Relaxed point defects in SiZn4Te6 (P21)

Each is one defect in a periodic cell, named by the atoms that it adds and removes. Nearby atoms may have rearranged, and its site needn't be the most stable one. Unless it was free, the lattice is the bulk crystal's, which may come from another functional.

One interstitial H atom (HSi6Te36Zn24, charge +1), loosely relaxed in r2SCAN+rVV10:
67
Lattice="-8.5333 -6.948 0.0035 2.1353 -6.948 -10.8095 6.398 -6.948 10.806" pbc="T T T"
Te 0.01 -7.891 -9.807
Te -2.194 -11.197 -8.54
Zn 2.122 -6.924 -8.543
Te 2.153 -7.808 -6.065
Te -2.14 -14.74 -5.982
Zn -6.446 -10.459 -6
Zn -2.073 -10.44 -6.024
Zn 2.089 -10.433 -6.017
Te -2.131 -7.811 -5.899
Zn 0.043 -13.898 -4.775
Te -4.248 -11.272 -4.794
Te 4.285 -11.264 -4.8
Zn -4.302 -13.895 -4.744
Te 0 -11.279 -4.702
Zn 0.09 -6.957 -4.73
Te -0.011 -4.335 -4.705
Zn 0.023 -17.37 -2.258
Zn -4.316 -10.411 -2.297
Zn 4.248 -10.397 -2.313
Te -4.213 -14.697 -2.236
Te -0.073 -14.71 -2.237
Te 4.342 -14.72 -2.238
Zn 0.015 -10.382 -2.229
Te -4.216 -7.75 -2.226
Te -0.045 -7.737 -2.216
Zn 0.047 -3.457 -2.224
Si 2.138 -13.865 -1.402
Si -6.391 -6.953 -1.226
Si 2.146 -6.949 -1.229
Te -2.144 -11.414 -1.061
Te 6.397 -11.423 -1.067
Te -2.124 -4.479 -1.058
Te 2.153 -11.364 -1.015
Te 2.151 -4.423 -0.985
H 2.09 -16.176 1.026
Te -2.185 -14.832 0.991
Te -2.167 -7.878 1.026
Te 2.131 -14.485 1.149
Te 2.127 -7.968 1.104
Te -6.392 -7.949 1.108
Si -2.188 -10.403 1.27
Si 6.406 -10.412 1.262
Si -2.134 -3.478 1.28
Te 0.054 -18.154 2.269
Te -4.36 -11.219 2.265
Te -0.006 -11.196 2.293
Te 4.24 -11.223 2.286
Zn -4.24 -6.919 2.326
Zn -0.049 -6.939 2.265
Zn 4.273 -6.929 2.323
Te 0.038 -4.286 2.275
Zn -0.289 -13.798 2.413
Zn 4.57 -13.83 2.506
Te 0.018 -14.781 4.789
Zn -4.223 -10.42 4.765
Zn -0.069 -10.394 4.818
Zn 4.329 -10.396 4.785
Te 0.017 -7.785 4.758
Te 4.277 -7.78 4.828
Te 2.145 -11.253 5.982
Zn -2.076 -13.905 6.073
Zn 2.083 -13.863 6.091
Te -2.155 -11.287 6.083
Zn 2.111 -6.937 6.055
Zn 2.124 -10.447 8.489
Te 6.356 -7.75 8.583
Te 0.019 -11.365 9.764

One interstitial H atom (HSi6Te36Zn24, charge -1), loosely relaxed in r2SCAN+rVV10:
67
Lattice="-8.5333 -6.948 0.0035 2.1353 -6.948 -10.8095 6.398 -6.948 10.806" pbc="T T T"
Te -0.016 -7.898 -9.733
Te -2.194 -11.209 -8.521
Zn 2.101 -6.939 -8.519
Te -2.187 -14.746 -6.025
Zn 2.08 -10.471 -5.985
Zn -6.44 -10.409 -6.022
Zn -2.063 -10.393 -6.008
Te -2.131 -7.774 -5.973
Te 2.161 -7.834 -6.038
Zn -0.011 -13.966 -4.767
Te -4.251 -11.252 -4.788
Te 4.278 -11.283 -4.754
Zn 0.066 -6.95 -4.771
Zn -4.306 -13.877 -4.722
Te -0.02 -11.306 -4.678
Te 0.003 -4.323 -4.713
H 2.137 -13.056 -3.359
Te -0.152 -14.719 -2.253
Zn -4.281 -10.409 -2.274
Zn 0.011 -17.348 -2.222
Te -4.195 -14.663 -2.213
Te 4.416 -14.72 -2.228
Zn 0.119 -10.366 -2.195
Zn 4.177 -10.374 -2.24
Te -4.223 -7.747 -2.224
Te -0.047 -7.719 -2.239
Zn 0.026 -3.442 -2.231
Si 2.132 -13.623 -1.95
Si -6.408 -6.927 -1.248
Si 2.14 -6.924 -1.24
Te -2.105 -11.392 -1.052
Te 6.377 -11.421 -1.052
Te -2.137 -4.473 -1.049
Te 2.149 -4.395 -0.988
Te 2.155 -11.306 -0.856
Te 2.14 -14.842 0.933
Te -2.149 -7.898 1.044
Te -2.131 -14.853 1.061
Te -6.401 -7.94 1.087
Te 2.14 -7.942 1.094
Si -2.151 -10.429 1.3
Si 6.386 -10.427 1.289
Si -2.144 -3.469 1.291
Zn 0.091 -13.951 2.211
Te 0.048 -18.182 2.275
Zn 4.172 -13.961 2.271
Te 0.007 -11.251 2.306
Te 4.227 -11.256 2.289
Te -4.344 -11.236 2.278
Zn -0.034 -6.957 2.294
Zn -4.241 -6.916 2.301
Zn 4.314 -6.949 2.316
Te 0.032 -4.296 2.292
Te 0.02 -14.741 4.742
Zn -4.25 -10.426 4.787
Zn -0.055 -10.422 4.808
Zn 4.32 -10.429 4.767
Te 0.026 -7.802 4.781
Te 4.293 -7.807 4.798
Zn -2.072 -13.904 6.038
Te 2.148 -11.271 6.019
Zn 2.094 -13.901 6.07
Te -2.159 -11.28 6.099
Zn 2.167 -6.986 6.089
Zn 2.086 -10.396 8.519
Te 6.337 -7.736 8.564
Te 0.003 -11.347 9.828

One interstitial H atom (HSi6Te36Zn24, atomic moments summing to 0.6 μB), loosely relaxed in r2SCAN+rVV10:
67
Lattice="-8.5333 -6.948 0.0035 2.1353 -6.948 -10.8095 6.398 -6.948 10.806" pbc="T T T"
Te -0.029 -7.876 -9.728
Te -2.198 -11.195 -8.519
Zn 2.11 -6.927 -8.528
Te -2.218 -14.748 -6.026
Zn 2.08 -10.472 -5.986
Zn -6.435 -10.429 -5.989
Zn -2.097 -10.399 -6
Te 2.145 -7.836 -6.047
Te -2.12 -7.785 -5.897
Zn -0.056 -13.945 -4.812
Te -4.257 -11.273 -4.766
Te 4.292 -11.284 -4.76
Zn -4.339 -13.896 -4.71
Te -0.039 -11.291 -4.685
Zn 0.089 -6.959 -4.725
Te 0.001 -4.338 -4.7
H 2.137 -12.94 -3.692
Si 2.125 -13.542 -2.322
Zn -4.307 -10.402 -2.269
Zn 0.057 -17.338 -2.24
Te -4.202 -14.699 -2.205
Te -0.106 -14.694 -2.239
Te 4.345 -14.717 -2.195
Zn 0.079 -10.394 -2.175
Zn 4.203 -10.407 -2.225
Te -4.222 -7.744 -2.206
Te -0.032 -7.743 -2.206
Zn 0.034 -3.451 -2.225
Si -6.41 -6.939 -1.236
Si 2.152 -6.939 -1.217
Te 6.417 -11.401 -1.058
Te -2.146 -4.451 -1.058
Te -2.135 -11.407 -1.048
Te 2.144 -4.41 -0.975
Te 2.151 -11.46 -0.887
Te -2.153 -7.894 1.045
Te -2.114 -14.838 1.06
Te 2.144 -7.96 1.112
Te -6.404 -7.946 1.097
Te 2.161 -14.874 1.168
Si -2.17 -10.426 1.296
Si 6.415 -10.415 1.287
Si -2.147 -3.455 1.288
Te 0.07 -18.16 2.29
Zn 0.038 -13.901 2.294
Te -4.353 -11.241 2.282
Te 0.013 -11.234 2.281
Te 4.243 -11.242 2.282
Zn -0.033 -6.951 2.286
Zn -4.246 -6.916 2.298
Zn 4.314 -6.95 2.319
Te 0.024 -4.292 2.288
Zn 4.247 -13.923 2.399
Te 0.016 -14.757 4.787
Zn -4.234 -10.425 4.781
Zn -0.057 -10.421 4.781
Zn 4.331 -10.433 4.772
Te 0.013 -7.806 4.773
Te 4.314 -7.812 4.809
Te 2.144 -11.27 5.989
Zn -2.072 -13.896 6.071
Zn 2.091 -13.894 6.094
Te -2.148 -11.276 6.091
Zn 2.185 -6.994 6.059
Zn 2.078 -10.424 8.481
Te 6.335 -7.745 8.581
Te 0.017 -11.36 9.825
